Relaxed surfaces of MnAlN2 (I-42d)

Miller indices refer to the conventional cell with roughly a = 4.4 Å, c = 8.8 Å. A slab's termination, or an adsorbate's site, needn't be the most stable one. Unless it was free, the lattice is the bulk crystal's, which may come from another functional.

A (112) slab (20 Al, 20 Mn and 40 N atoms, net moment 0.4 μB), relaxed in r2SCAN with the first 16 atoms held:
80
Lattice="6.357 0 0 -0.2967 10.7204 0 0 0 25.2075" pbc="T T F"
Al 3.179 0.011 12.273
Al 1.515 2.669 12.256
Mn 4.694 2.689 12.271
Mn -0.148 5.351 12.258
Al 3.03 5.371 12.273
Al 1.367 8.029 12.256
Mn 4.545 8.049 12.271
Mn -0.297 10.711 12.258
N 1.621 0.89 12.877
N 4.736 0.85 12.931
N 3.043 3.585 12.857
N 1.473 6.25 12.877
N 4.588 6.21 12.931
N 2.894 8.945 12.857
N -0.013 3.515 12.951
N -0.161 8.875 12.951
N 3.001 1.957 6.812
Mn 4.726 1.07 7.089
Mn 4.592 6.322 7.111
Al 1.529 1.067 7.246
Mn 6.126 3.804 7.23
Mn 5.988 9.199 7.214
Al 2.957 3.669 7.276
N 2.89 7.305 7.332
Al 1.347 6.422 7.362
Al 2.845 9.074 7.419
N 1.471 4.642 7.471
N 1.344 10.026 7.522
N 0.019 1.909 7.776
N 4.44 4.502 7.815
N -0.171 7.289 7.778
N 4.329 9.975 7.824
Al 6.256 1.878 9.688
Al 4.586 4.527 9.708
Mn 1.43 4.571 9.681
Al 6.091 7.243 9.693
Mn 1.282 9.926 9.693
Al 4.461 9.905 9.72
Mn 2.908 7.225 9.756
Mn 3.048 1.867 9.865
N 6.102 5.458 10.245
N 6.267 0.111 10.272
N 4.708 2.748 10.276
N 4.551 8.126 10.287
N 3.232 0.013 10.387
N 1.404 2.757 10.372
N 3.072 5.368 10.384
N 1.254 8.109 10.374
Mn 1.7 0.817 14.838
Al 4.839 0.798 14.823
Al -0.001 3.498 14.832
Mn 3.147 3.474 14.805
Mn 1.551 6.179 14.836
Al 4.689 6.159 14.821
Mn 2.999 8.834 14.806
Al -0.149 8.857 14.833
N 1.554 4.347 15.445
N 1.404 9.707 15.448
N 0.013 1.71 15.457
N 3.32 1.67 15.493
N 4.789 4.372 15.452
N 3.169 7.028 15.494
N -0.136 7.069 15.456
N 4.642 9.732 15.454
Mn 0.101 1.669 17.326
Mn -0.047 7.029 17.326
Al 3.287 1.636 17.421
Al 1.617 4.32 17.366
Mn 4.775 4.364 17.351
Al 3.138 6.995 17.421
Al 1.467 9.68 17.367
Mn 4.625 9.724 17.352
N 1.617 2.486 17.784
N 4.987 2.501 17.775
N 3.22 5.178 17.8
N -0.026 5.309 17.754
N 1.468 7.847 17.785
N 4.838 7.861 17.774
N 3.072 10.539 17.8
N -0.177 10.669 17.756

A (111) slab (16 Al, 16 Mn and 32 N atoms, net moment 0.8 μB), relaxed in r2SCAN with the first 24 atoms held:
64
Lattice="6.357 0 0 3.0301 9.2025 0 0 0 25.8637" pbc="T T F"
Al 3.179 0.013 10.875
Mn 3.03 9.192 10.866
N 1.621 1.025 11.211
N 4.736 1.002 11.274
Al 4.694 6.615 11.61
Mn 7.872 6.638 11.619
N 6.221 7.662 11.932
N 3.166 7.621 12.043
Mn 3.179 4.043 12.356
Al 6.357 4.066 12.365
N 4.799 5.078 12.701
N 7.915 5.055 12.764
Mn 1.663 1.489 13.109
Al 4.842 1.466 13.1
N 6.37 2.513 13.422
N 3.314 2.472 13.533
Mn 6.357 8.097 13.846
Al 3.179 8.12 13.855
N 7.978 9.132 14.191
N 4.736 9.109 14.254
Mn 4.842 5.543 14.599
Al 8.02 5.52 14.59
N 3.191 6.566 14.912
N 6.493 6.526 15.023
Mn 1.553 3.823 7.274
Al 4.726 3.833 7.356
N 3.175 4.689 7.542
N 6.302 4.683 7.46
N 4.783 2.094 7.86
Mn 3.098 1.186 8.014
Al 6.286 1.167 8.109
N 1.427 2.168 8.253
Mn 4.684 7.619 8.607
N 2.986 8.646 8.597
Al 7.827 7.74 8.885
N 6.295 8.69 9.016
Al 3.111 5.137 9.361
Mn 6.271 5.158 9.375
N 7.914 6.131 9.701
N 4.617 6.125 9.817
Mn 4.739 2.554 10.101
Al 1.539 2.586 10.15
N 3.073 3.593 10.425
N 6.374 3.576 10.55
Mn 6.464 2.944 15.321
Al 3.31 2.968 15.334
N 1.763 3.989 15.686
N 4.854 3.954 15.719
Al 1.749 0.312 16.11
Mn 4.96 0.346 16.112
N 3.276 1.396 16.438
N 6.574 1.306 16.541
Mn 3.295 7.018 16.766
Al 6.48 6.988 16.869
N 4.83 7.9 17.016
N 8.149 7.936 17.025
Mn 1.749 4.489 17.521
Al 4.924 4.503 17.566
N 3.297 5.53 17.677
N 6.541 5.383 17.769
Mn 3.327 2.127 18.129
Al 6.51 2.178 18.155
N 4.9 2.894 18.548
N 1.78 2.849 18.582
